Relaxed surfaces of Ti3Mo2Ru2 (R-3m)

Miller indices refer to the conventional cell with roughly a = 4.3 Å, c = 19.3 Å. A slab's termination, or an adsorbate's site, needn't be the most stable one. Unless it was free, the lattice is the bulk crystal's, which may come from another functional.

A (0001) slab (4 Mo, 4 Ru and 6 Ti atoms), relaxed in r2SCAN with the first 6 atoms held:
14
Lattice="4.3403 0 0 -2.1701 3.7588 0 0 0 26.5473" pbc="T T F"
Ti 0 2.506 10.902
Mo 2.17 1.253 11.947
Mo 0 0 12.751
Ti 0 2.506 13.796
Ru 2.17 1.253 14.65
Ti 0 0 15.572
Ti 0 0 7.52
Ru 0 2.506 8.351
Ti 2.17 1.253 9.056
Ru 0 0 10.058
Ru 0 2.506 16.477
Ti 2.17 1.253 17.414
Mo 0 0 18.271
Mo 0 2.506 18.997

A (10-17) slab (10 Mo, 10 Ru and 15 Ti atoms), relaxed in r2SCAN:
35
Lattice="4.3403 0 0 -2.1701 10.8846 0 0 0 23.7103" pbc="T T F"
Ti 0 6.665 7.338
Ti 2.17 1.816 7.448
Mo 0 3.536 7.449
Ti 0 9.67 7.384
Mo 2.17 4.941 7.521
Ru 0 0.355 7.574
Ru 2.17 8.11 7.567
Ru 2.17 0.251 9.642
Ti 0 1.813 9.601
Ru 2.17 3.349 9.627
Mo 2.17 6.492 9.608
Ti 2.17 9.639 9.572
Ti 0 4.872 9.658
Mo 0 7.99 9.682
Ti 2.17 1.763 11.805
Ru 0 3.273 11.844
Mo 0 9.524 11.808
Mo 0 0.13 11.902
Ti 2.17 4.827 11.855
Ru 0 6.382 11.867
Ti 2.17 7.891 11.905
Mo 0 1.665 14.028
Ti 2.17 0.016 14.138
Mo 2.17 3.163 14.102
Ti 0 4.783 14.053
Ru 2.17 6.306 14.083
Ti 0 7.841 14.109
Ru 2.17 9.404 14.068
Ru 2.17 1.545 16.143
Ru 0 9.299 16.136
Mo 2.17 4.713 16.189
Mo 0 6.119 16.261
Ti 2.17 7.839 16.262
Ti 2.17 10.869 16.326
Ti 0 2.989 16.372

A (11-20) slab (10 Mo, 10 Ru and 15 Ti atoms), relaxed in r2SCAN:
35
Lattice="6.9161 0 0 -2.7237 7.0068 0 0 0 23.3805" pbc="T T F"
Ti 0.706 2.959 7.342
Ti 3.486 4.048 7.342
Ti 0 0 7.397
Mo 2.64 1.06 7.431
Mo 1.553 5.946 7.431
Ru 5.14 1.97 7.544
Ru -0.948 5.036 7.544
Ti 4.802 0.517 9.51
Ru 0.418 1.5 9.527
Mo 2.919 2.487 9.502
Ti -1.362 3.503 9.528
Mo 1.273 4.52 9.502
Ru 3.774 5.507 9.527
Ti -0.61 6.49 9.51
Ti 0 0 11.69
Mo 2.629 1.022 11.69
Ru 5.151 2.002 11.69
Ti 0.747 2.978 11.69
Ti 3.445 4.029 11.69
Ru -0.958 5.005 11.69
Mo 1.563 5.985 11.69
Ti 4.802 0.517 13.871
Ru 0.418 1.5 13.853
Mo 2.919 2.487 13.878
Ti -1.362 3.503 13.853
Mo 1.273 4.52 13.878
Ru 3.774 5.507 13.853
Ti -0.61 6.49 13.871
Ru 5.14 1.97 15.837
Ru -0.948 5.036 15.837
Mo 2.64 1.06 15.95
Mo 1.553 5.946 15.95
Ti 0 0 15.984
Ti 0.706 2.959 16.038
Ti 3.486 4.048 16.038

A (01-12) slab (16 Mo, 16 Ru and 24 Ti atoms), relaxed in r2SCAN:
56
Lattice="6.9161 0 0 0 8.6805 0 0 0 28.7135" pbc="T T F"
Ti 0.04 0 7.566
Ti 4.889 2.249 8.001
Ti 4.889 6.432 8.001
Mo 2.582 0 8.481
Mo 2.509 4.34 8.464
Ru 0.308 2.095 8.914
Ru 0.308 6.586 8.914
Ru 5.133 0 9.328
Ru 5.06 4.34 9.372
Mo 2.924 2.192 9.792
Mo 2.924 6.489 9.792
Ti 0.717 4.34 10.271
Ti 0.758 0 10.358
Ti 5.557 2.171 10.872
Ti 5.557 6.51 10.872
Ti 3.422 4.34 11.344
Ti 3.436 0 11.359
Mo 1.261 2.178 11.905
Mo 1.261 6.502 11.905
Ru 5.949 0 12.37
Ru 5.955 4.34 12.37
Ru 3.781 2.172 12.856
Ru 3.781 6.509 12.856
Mo 1.57 0 13.331
Mo 1.557 4.34 13.326
Ti 6.291 2.172 13.839
Ti 6.291 6.508 13.839
Ti 4.197 0 14.362
Ti 4.188 4.34 14.352
Ti 2.093 2.168 14.875
Ti 2.093 6.513 14.875
Mo 6.828 0 15.388
Mo 6.814 4.34 15.383
Ru 4.604 2.169 15.857
Ru 4.604 6.512 15.857
Ru 2.43 0 16.344
Ru 2.435 4.34 16.343
Mo 0.208 2.162 16.808
Mo 0.208 6.518 16.808
Ti 4.963 0 17.37
Ti 4.949 4.34 17.354
Ti 2.828 2.17 17.841
Ti 2.828 6.511 17.841
Ti 0.752 0 18.442
Ti 0.71 4.34 18.356
Mo 5.461 2.148 18.922
Mo 5.461 6.532 18.922
Ru 3.325 0 19.341
Ru 3.251 4.34 19.386
Ru 1.161 2.245 19.799
Ru 1.161 6.435 19.799
Mo 5.876 0 20.249
Mo 5.803 4.34 20.233
Ti 3.495 2.091 20.712
Ti 3.495 6.589 20.712
Ti 1.429 4.34 21.147

A (10-14) slab (8 Mo, 8 Ru and 12 Ti atoms), relaxed in r2SCAN with the first 10 atoms held:
28
Lattice="4.3403 0 0 0 8.1652 0 0 0 26.1046" pbc="T T F"
Ru 2.17 1.497 11.164
Ti 0 2.94 11.629
Mo 2.17 4.534 11.976
Mo 0 5.938 12.472
Ti 2.17 7.532 12.82
Ru 0 0.81 13.285
Ti 2.17 2.307 13.708
Ru 0 3.804 14.131
Ti 2.17 5.247 14.596
Mo 0 6.841 14.944
Ru 0 4.389 7.685
Ti 2.17 5.935 7.882
Ru 0 7.382 8.401
Ti 2.17 0.649 8.592
Mo 0 2.246 9.044
Mo 2.17 3.588 9.462
Ti 0 5.245 9.859
Ru 2.17 6.681 10.339
Ti 0 0.034 10.721
Mo 2.17 0.086 15.43
Ti 0 1.659 15.809
Ru 2.17 3.14 16.254
Ti 0 4.618 16.72
Ru 2.17 6.097 17.023
Ti 0 7.436 17.621
Mo 2.17 1.004 17.834
Mo 0 2.341 18.257
Ti 2.17 4.026 18.594

A (10-11) slab (8 Mo, 8 Ru and 12 Ti atoms), relaxed in r2SCAN:
28
Lattice="4.3403 0 0 -2.1701 6.5668 0 0 0 28.9067" pbc="T T F"
Ti 2.17 1.443 7.5
Ru 0 5.38 8.135
Mo 0 2.692 8.456
Ti 2.17 6.538 8.918
Mo 2.17 3.738 9.377
Ru 2.17 1.143 9.976
Ti 0 5.077 10.487
Ti 0 2.231 11.022
Ru 2.17 6.139 11.564
Mo 2.17 3.476 12.077
Ti 2.17 0.721 12.626
Mo 0 4.511 13.15
Ru 0 1.856 13.67
Ti 2.17 5.776 14.188
Ti 2.17 2.942 14.719
Ru 2.17 0.295 15.236
Mo 0 4.207 15.757
Ti 0 1.431 16.281
Mo 2.17 5.242 16.83
Ru 2.17 2.579 17.342
Ti 0 6.487 17.885
Ti 0 3.641 18.42
Ru 0 1.009 18.93
Mo 2.17 4.98 19.53
Ti 2.17 2.181 19.988
Mo 0 6.027 20.451
Ru 0 3.338 20.772
Ti 0 0.709 21.406

A (1 0 -1 10) slab (12 Mo, 12 Ru and 18 Ti atoms), relaxed in r2SCAN with the first 16 atoms held:
42
Lattice="4.3403 0 0 0 14.0902 0 0 0 24.6616" pbc="T T F"
Ti 2.17 1.743 10.433
Mo 0 0.151 10.789
Mo 2.17 12.759 10.931
Ti 0 11.167 11.287
Ru 2.17 9.663 11.473
Ti 0 8.126 11.72
Ru 2.17 6.59 11.967
Ti 0 5.086 12.153
Mo 2.17 3.493 12.509
Mo 0 2.011 12.651
Ti 2.17 0.419 13.007
Ru 0 13.005 13.193
Ti 2.17 11.469 13.44
Ru 0 9.933 13.686
Ti 2.17 8.428 13.872
Mo 0 6.836 14.228
Mo 0 7.466 7.537
Mo 2.17 6.059 7.658
Ti 0 4.443 7.864
Ru 2.17 2.99 8.214
Ti 0 1.439 8.272
Ti 0 12.539 8.692
Ru 2.17 14.023 8.672
Mo 2.17 10.893 9.132
Mo 0 9.43 9.283
Ti 2.17 7.839 9.505
Ru 0 6.315 9.771
Ti 2.17 4.794 9.987
Ru 0 3.246 10.266
Mo 2.17 5.349 14.38
Ti 0 3.737 14.735
Ru 2.17 2.245 14.904
Ti 0 0.688 15.209
Ru 2.17 13.305 15.32
Ti 0 11.842 15.627
Mo 2.17 10.136 15.838
Mo 0 8.732 16.016
Ru 0 5.592 16.493
Ti 2.17 7.05 16.468
Ru 0 2.506 16.918
Ti 2.17 4.058 16.89
Ti 2.17 1.031 17.146

A (10-10) slab (18 Mo, 18 Ru and 27 Ti atoms), relaxed in r2SCAN:
63
Lattice="4.3403 0 0 0 19.3386 0 0 0 24.7234" pbc="T T F"
Ti 0 8.048 7.425
Mo 0 2.765 7.528
Ti 0 11.087 7.469
Mo 0 16.462 7.5
Ti 0 19.253 7.523
Ru 0 5.407 7.606
Ru 0 13.833 7.612
Ti 2.17 14.642 8.536
Ti 2.17 6.388 8.579
Mo 2.17 9.212 8.562
Ru 2.17 11.915 8.627
Ti 2.17 17.535 8.575
Ru 2.17 0.887 8.666
Mo 2.17 3.567 8.653
Ru 0 7.358 9.846
Mo 0 10.066 9.779
Ti 0 12.915 9.84
Mo 0 15.741 9.835
Ti 0 1.809 9.855
Ti 0 4.656 9.878
Ru 0 18.427 9.876
Ti 2.17 0.012 11.118
Ru 2.17 5.526 11.134
Ti 2.17 8.218 11.079
Ti 2.17 11.124 11.065
Ru 2.17 13.833 11.097
Mo 2.17 16.538 11.129
Mo 2.17 2.82 11.155
Mo 0 9.274 12.318
Ru 0 11.968 12.329
Ti 0 14.664 12.347
Ru 0 0.924 12.395
Mo 0 3.618 12.406
Ti 0 6.446 12.362
Ti 0 17.567 12.376
Ti 2.17 4.675 13.644
Ru 2.17 7.366 13.589
Mo 2.17 10.072 13.568
Ti 2.17 12.88 13.605
Mo 2.17 15.693 13.595
Ru 2.17 18.398 13.626
Ti 2.17 1.768 13.659
Ti 0 8.237 14.845
Ru 0 13.804 14.847
Mo 0 2.827 14.945
Ru 0 5.534 14.878
Ti 0 11.084 14.868
Mo 0 16.49 14.889
Ti 0 19.316 14.884
Ru 2.17 0.977 16.096
Ti 2.17 6.504 16.145
Mo 2.17 9.325 16.07
Ru 2.17 12.005 16.057
Ti 2.17 14.696 16.148
Mo 2.17 3.68 16.161
Ti 2.17 17.589 16.188
Ru 0 7.485 17.117
Ru 0 18.398 17.111
Mo 0 10.127 17.195
Ti 0 12.978 17.2
Mo 0 15.769 17.223
Ti 0 1.806 17.255
Ti 0 4.844 17.299

A (21-37) slab (18 Mo, 18 Ru and 27 Ti atoms), relaxed in r2SCAN:
63
Lattice="9.2471 0 0 -2.117 9.0015 0 0 0 24.8675" pbc="T T F"
Ti 5.708 2.751 7.426
Ti 0.451 1.591 7.492
Ti 2.12 6.68 7.494
Mo 7.06 8.024 7.516
Ru 1.339 4.224 7.644
Mo 6.171 5.48 7.586
Ru 4.837 0.328 7.656
Ti 7.205 0.502 8.635
Mo 2.992 1.803 8.61
Ti 3.633 4.442 8.603
Ti -0.544 5.653 8.571
Mo 0.054 8.32 8.638
Ru 7.895 3.096 8.683
Ru 4.372 6.953 8.686
Ru 0.295 0.828 9.912
Mo 5.238 2.144 9.926
Ti 1.039 3.388 9.876
Mo 6.041 4.653 9.872
Ru 1.75 5.98 9.915
Ti 6.705 7.29 9.907
Ti 2.49 8.494 9.879
Ti 7.671 2.299 11.144
Ti 2.584 1.092 11.186
Ru 3.37 3.63 11.167
Mo -0.931 4.946 11.205
Ti 4.08 6.195 11.175
Mo -0.152 7.449 11.152
Ru 4.795 8.772 11.18
Ti 0 0 12.434
Mo 5.02 1.254 12.403
Ru 0.716 2.573 12.432
Ti 1.481 5.103 12.405
Ru 6.414 6.428 12.435
Ti 5.649 3.898 12.463
Mo 2.11 7.748 12.464
Ru 2.335 0.229 13.687
Mo 7.282 1.552 13.715
Ti 3.05 2.806 13.692
Mo 8.061 4.055 13.663
Ru 3.761 5.372 13.701
Ti -0.541 6.702 13.724
Ti 4.546 7.91 13.682
Mo 1.892 6.857 14.942
Ti 4.64 0.507 14.989
Ti 0.425 1.711 14.96
Ru 5.38 3.021 14.952
Mo 1.089 4.349 14.996
Ti 6.091 5.613 14.992
Ru 6.835 8.174 14.956
Mo 7.076 0.682 16.229
Ru 2.758 2.049 16.182
Ru -0.765 5.905 16.184
Ti -0.075 8.499 16.233
Ti 7.674 3.349 16.297
Ti 3.497 4.559 16.265
Mo 4.138 7.198 16.257
Ru 5.791 4.777 17.224
Ru 2.293 8.673 17.212
Mo 0.96 3.521 17.281
Mo 0.07 0.978 17.352
Ti 5.01 2.322 17.374
Ti 1.422 6.25 17.441
Ti 6.679 7.411 17.376

A (01-15) slab (8 Mo, 8 Ru and 12 Ti atoms), relaxed in r2SCAN:
28
Lattice="4.3403 0 0 2.1701 8.9888 0 0 0 25.0951" pbc="T T F"
Ru 2.17 0.823 7.6
Mo 4.34 3.089 7.909
Ti 2.17 5.261 8.244
Ti 4.34 7.581 8.538
Ti 4.34 0.644 8.799
Mo 2.17 2.897 9.251
Ru 4.34 5.103 9.639
Ru 2.17 7.25 10.025
Mo 2.17 0.529 10.503
Ti 4.34 2.742 10.842
Ti 2.17 4.881 11.214
Ti 4.34 7.009 11.541
Mo 4.34 0.233 11.915
Ru 2.17 2.475 12.354
Ru 4.34 4.665 12.741
Mo 2.17 6.907 13.181
Ti 2.17 0.131 13.555
Ti 4.34 2.259 13.881
Ti 2.17 4.397 14.254
Mo 4.34 6.61 14.592
Ru 2.17 8.878 15.07
Ru 2.17 2.037 15.456
Mo 4.34 4.243 15.844
Ti 2.17 6.495 16.296
Ti 4.34 8.547 16.557
Ti 4.34 1.879 16.851
Mo 2.17 4.051 17.186
Ru 4.34 6.316 17.495

A (02-21) slab (12 Mo, 12 Ru and 18 Ti atoms), relaxed in r2SCAN:
42
Lattice="4.3403 0 0 -2.1701 12.9532 0 0 0 25.6435" pbc="T T F"
Ti 0 11.1 7.515
Ru 2.17 0.757 7.892
Mo 2.17 3.376 8.016
Ti 2.17 6.19 8.268
Mo 2.17 8.999 8.535
Ru 2.17 11.718 8.73
Ti 0 1.488 8.879
Ti 0 4.366 9.192
Ru 0 7.018 9.491
Mo 0 9.765 9.701
Ti 0 12.608 10.047
Mo 2.17 2.468 10.276
Ru 2.17 5.137 10.55
Ti 2.17 7.827 10.792
Ti 2.17 10.695 11.065
Ru 0 0.442 11.363
Mo 0 3.136 11.634
Ti 0 5.945 11.87
Mo 0 8.741 12.191
Ru 0 11.423 12.425
Ti 2.17 1.154 12.679
Ti 2.17 4.05 12.964
Ru 2.17 6.734 13.219
Mo 2.17 9.416 13.453
Ti 2.17 12.213 13.774
Mo 0 2.068 14.01
Ru 0 4.762 14.28
Ti 0 7.462 14.578
Ti 0 10.33 14.852
Ru 2.17 0.067 15.094
Mo 2.17 2.736 15.368
Ti 2.17 5.549 15.596
Mo 2.17 8.392 15.943
Ru 2.17 11.139 16.152
Ti 0 0.838 16.452
Ti 0 3.716 16.764
Ru 0 6.44 16.913
Mo 0 9.158 17.109
Ti 0 11.967 17.376
Mo 2.17 1.828 17.628
Ru 2.17 4.447 17.751
Ti 2.17 7.057 18.129

A (0 1 -1 14) slab (16 Mo, 16 Ru and 24 Ti atoms), relaxed in r2SCAN:
56
Lattice="4.3403 0 0 0 18.6879 0 0 0 23.8994" pbc="T T F"
Ti 0 2.896 7.392
Ti 0 16.253 7.509
Ru 0 0.214 7.608
Mo 0 5.658 7.605
Mo 0 8.142 7.587
Ti 0 10.948 7.617
Ru 0 13.498 7.676
Ti 2.17 18.03 8.604
Mo 2.17 2.052 8.727
Mo 2.17 4.662 8.677
Ru 2.17 10.043 8.744
Ti 2.17 12.729 8.651
Ru 2.17 15.433 8.723
Ti 2.17 7.387 8.761
Mo 0 1.146 9.943
Ti 0 14.447 9.938
Ru 0 6.457 10.048
Ti 0 9.103 9.981
Ru 0 11.788 10.02
Ti 0 3.829 10.061
Mo 0 17.18 10.051
Ti 2.17 10.923 11.213
Mo 2.17 16.301 11.24
Ti 2.17 0.326 11.331
Ru 2.17 2.973 11.305
Ti 2.17 5.621 11.307
Ru 2.17 8.27 11.325
Mo 2.17 13.646 11.353
Mo 0 12.76 12.547
Ti 0 2.097 12.593
Ru 0 4.745 12.594
Ti 0 7.392 12.569
Ru 0 18.136 12.575
Mo 0 10.105 12.659
Ti 0 15.483 12.687
Ti 2.17 3.889 13.839
Mo 2.17 9.226 13.848
Ru 2.17 1.261 13.851
Ru 2.17 14.618 13.88
Ti 2.17 17.304 13.918
Mo 2.17 6.573 13.957
Ti 2.17 11.959 13.961
Ti 0 0.331 15.138
Mo 0 3.056 15.223
Mo 0 5.666 15.173
Ru 0 10.973 15.177
Ti 0 13.678 15.249
Ru 0 16.363 15.155
Ti 0 8.376 15.296
Ru 2.17 12.908 16.223
Mo 2.17 2.06 16.294
Ru 2.17 7.504 16.292
Ti 2.17 15.458 16.283
Mo 2.17 18.264 16.313
Ti 2.17 10.153 16.391
Ti 2.17 4.822 16.508

A (11-23) slab (20 Mo, 20 Ru and 30 Ti atoms), relaxed in r2SCAN:
70
Lattice="7.5175 0 0 -2.5058 13.6034 0 0 0 24.9835" pbc="T T F"
Ti 4.925 13.596 7.576
Ru 3.675 5.902 7.927
Ru 2.528 12.65 7.927
Ti 1.299 5.266 8.012
Ti -0.004 11.945 7.981
Mo 5.07 10.942 8.326
Mo 6.323 4.06 8.386
Mo 3.768 3.431 8.572
Mo 2.5 10.211 8.588
Ti 1.321 2.454 8.805
Ti 0.006 9.106 8.813
Ru 6.297 1.593 9.137
Ru 5.03 8.461 9.232
Ti 3.759 0.742 9.307
Ti 2.523 7.564 9.378
Ru -1.275 13.433 9.7
Ru 0.04 6.631 9.76
Ti 5.035 5.854 9.926
Ti 3.738 12.595 10.009
Mo 2.509 4.834 10.317
Mo 1.225 11.618 10.303
Mo -0.002 4.048 10.546
Mo -1.25 10.86 10.562
Ti 4.986 3.075 10.865
Ti 3.757 9.861 10.897
Ru 2.495 2.256 11.151
Ru 1.231 9.066 11.169
Ti -0.007 1.387 11.461
Ti -1.261 8.186 11.458
Ru 4.987 0.516 11.752
Ru 3.744 7.316 11.785
Ti 1.249 6.509 12.033
Ti 0.002 13.313 12.022
Mo 6.258 5.516 12.379
Mo 5.015 12.319 12.369
Mo 3.765 4.747 12.604
Mo 2.503 11.548 12.615
Ti 1.257 3.754 12.95
Ti -0.002 10.554 12.962
Ru 6.279 2.947 13.199
Ru 5.036 9.748 13.232
Ti 3.767 2.078 13.525
Ti 2.513 8.877 13.523
Ru 1.275 1.198 13.815
Ru 0.011 8.007 13.832
Ti 6.266 0.403 14.087
Ti 5.038 7.188 14.119
Mo 2.508 6.216 14.437
Mo 1.25 13.007 14.422
Mo -0.003 5.429 14.666
Mo -1.225 12.249 14.681
Ti 3.779 11.272 14.974
Ti 4.988 4.409 15.058
Ru 2.466 3.632 15.224
Ru 1.275 10.434 15.284
Ti -0.017 2.699 15.605
Ti -1.254 9.521 15.677
Ru 4.994 1.802 15.751
Ru 3.726 8.67 15.846
Ti 2.5 1.158 16.17
Ti 1.185 7.81 16.179
Mo 0.006 0.053 16.396
Mo 6.256 6.833 16.412
Mo 3.7 6.204 16.597
Mo 2.448 12.925 16.658
Ti 1.207 4.997 16.972
Ti 0.004 11.922 17.003
Ru 6.349 4.362 17.056
Ru 4.99 11.217 17.057
Ti 2.593 10.271 17.408

A (01-18) slab (24 Mo, 24 Ru and 36 Ti atoms), relaxed in r2SCAN:
84
Lattice="8.6805 0 0 0 11.9173 0 0 0 26.899" pbc="T T F"
Ti 0 11.81 7.596
Mo 2.18 4.727 7.868
Mo 6.501 4.727 7.868
Ti 2.194 2.026 8.21
Ti 6.487 2.026 8.21
Ru 4.34 9.233 8.173
Ru 0 9.254 8.179
Ti 0 6.765 8.573
Ti 4.34 6.79 8.596
Ru 2.083 11.453 8.871
Ru 6.597 11.453 8.871
Mo 0 4.135 9.046
Mo 4.34 4.112 9.055
Ti 2.174 8.774 9.286
Ti 6.507 8.774 9.286
Mo 0 1.531 9.724
Mo 4.34 1.516 9.714
Ru 2.175 6.149 9.972
Ru 6.506 6.149 9.972
Ti 4.34 10.728 10.14
Ti 0 10.724 10.256
Ti 2.172 3.574 10.581
Ti 6.509 3.574 10.581
Ru 0 8.17 10.859
Ru 4.34 8.174 10.853
Mo 2.176 0.909 11.073
Mo 6.504 0.909 11.073
Ti 0 5.587 11.409
Ti 4.34 5.589 11.423
Mo 2.179 10.263 11.763
Mo 6.502 10.263 11.763
Ru 0 2.983 12.014
Ru 4.34 2.995 12.016
Ti 2.171 7.61 12.227
Ti 6.509 7.61 12.227
Ti 4.34 0.42 12.62
Ti 0 0.419 12.653
Ru 2.173 5.037 12.87
Ru 6.508 5.037 12.87
Mo 0 9.666 13.123
Mo 4.34 9.67 13.112
Ti 2.175 2.433 13.449
Ti 6.505 2.433 13.449
Mo 0 7.118 13.776
Mo 4.34 7.113 13.787
Ru 2.173 11.747 14.029
Ru 6.508 11.747 14.029
Ti 0 4.447 14.246
Ti 4.34 4.446 14.279
Ti 2.171 9.174 14.672
Ti 6.509 9.174 14.672
Ru 0 1.883 14.885
Ru 4.34 1.871 14.883
Mo 2.179 6.52 15.136
Mo 6.502 6.52 15.136
Ti 0 11.196 15.49
Ti 4.34 11.195 15.476
Mo 2.176 3.957 15.826
Mo 6.504 3.957 15.826
Ru 0 8.613 16.04
Ru 4.34 8.61 16.046
Ti 2.172 1.292 16.318
Ti 6.509 1.292 16.318
Ti 0 6.059 16.643
Ti 4.34 6.056 16.759
Ru 2.175 10.635 16.927
Ru 6.506 10.635 16.927
Mo 0 3.335 17.175
Mo 4.34 3.35 17.185
Ti 2.174 8.009 17.613
Ti 6.507 8.009 17.613
Mo 4.34 0.754 17.844
Mo 0 0.731 17.853
Ru 2.083 5.33 18.028
Ru 6.597 5.33 18.028
Ti 0 10.018 18.326
Ti 4.34 9.993 18.303
Ti 2.194 2.84 18.689
Ti 6.487 2.84 18.689
Ru 0 7.53 18.72
Ru 4.34 7.55 18.726
Mo 2.18 0.139 19.031
Mo 6.501 0.139 19.031
Ti 0 4.973 19.303

A (11-26) slab (12 Mo, 12 Ru and 18 Ti atoms), relaxed in r2SCAN with the first 16 atoms held:
42
Lattice="7.5175 0 0 2.5058 7.7712 0 0 0 25.2102" pbc="T T F"
Ru 3.759 3.37 10.66
Mo 2.506 7.687 10.95
Ti 6.265 4.135 11.175
Mo 2.506 0.583 11.399
Ru 8.77 4.9 11.69
Ti 5.012 1.45 11.983
Ti 3.759 5.608 12.167
Ru 7.518 2.158 12.46
Mo 6.265 6.475 12.75
Ti 2.506 2.923 12.975
Mo 8.77 7.142 13.199
Ru 5.012 3.688 13.49
Ti 1.253 0.238 13.783
Ti 7.518 4.396 13.967
Ru 3.759 0.946 14.26
Mo 2.506 5.263 14.55
Mo 7.44 2.355 7.58
Ti 6.377 6.462 7.737
Mo 2.365 2.947 7.916
Ru 8.718 7.346 8.298
Ti 4.911 3.843 8.411
Ti 1.233 0.225 8.56
Ru 7.476 4.567 8.895
Mo 3.715 1.11 9.108
Ti 2.456 5.337 9.269
Mo 6.26 1.818 9.615
Ru 5.032 6.095 9.866
Ti 1.281 2.657 10.172
Ti 7.525 6.832 10.392
Ti 6.239 1.737 14.774
Mo 5.005 5.914 14.995
Ru 1.234 2.477 15.308
Ti 7.571 6.822 15.609
Ti 3.742 3.2 15.879
Ru 2.598 7.534 16.037
Mo 6.274 4.072 16.339
Ti 2.607 0.517 16.558
Mo 8.801 4.761 16.698
Ru 5.1 1.276 16.877
Ti 3.819 5.711 17.332
Ti 7.497 1.928 17.408
Ru 6.226 6.322 17.573

A (02-27) slab (14 Mo, 14 Ru and 21 Ti atoms), relaxed in r2SCAN with the first 28 atoms held:
49
Lattice="4.3403 0 0 2.1701 15.5928 0 0 0 25.5453" pbc="T T F"
Ti 4.34 2.57 10.422
Mo 2.17 4.804 10.426
Ti 2.17 0.397 10.459
Ru 4.34 7.078 10.458
Ru 2.17 9.308 10.459
Mo 4.34 11.583 10.491
Ti 2.17 13.816 10.496
Ru 4.34 0.455 12.013
Mo 2.17 2.729 12.045
Ti 4.34 4.963 12.05
Ti 2.17 7.136 12.013
Ti 4.34 9.309 11.976
Mo 2.17 11.543 11.98
Ru 4.34 13.817 12.012
Ti 2.17 0.456 13.529
Mo 4.34 2.689 13.534
Ru 2.17 4.964 13.566
Ru 4.34 7.194 13.567
Mo 2.17 9.469 13.599
Ti 4.34 11.702 13.603
Ti 2.17 13.875 13.566
Ti 4.34 5.022 15.12
Ti 2.17 7.195 15.083
Mo 4.34 9.429 15.088
Ru 2.17 11.703 15.12
Ru 4.34 13.933 15.121
Mo 4.34 0.615 15.153
Ti 2.17 2.849 15.157
Ti 2.17 0.257 7.461
Ti 4.34 2.521 7.527
Mo 2.17 13.689 7.521
Ru 2.17 9.176 7.613
Ru 4.34 11.442 7.578
Ti 4.34 9.242 8.805
Ti 2.17 11.408 8.846
Ru 4.34 0.354 8.883
Ru 2.17 2.5 8.869
Ti 2.17 7.159 8.942
Mo 4.34 13.712 8.881
Mo 4.34 4.742 9.023
Mo 2.17 0.653 16.517
Ru 4.34 2.965 16.506
Ti 4.34 11.752 16.486
Ti 2.17 14.017 16.535
Ru 2.17 5.116 16.639
Ti 2.17 9.454 16.732
Mo 4.34 7.283 16.766
Ti 4.34 4.99 17.999
Mo 2.17 7.266 18.085
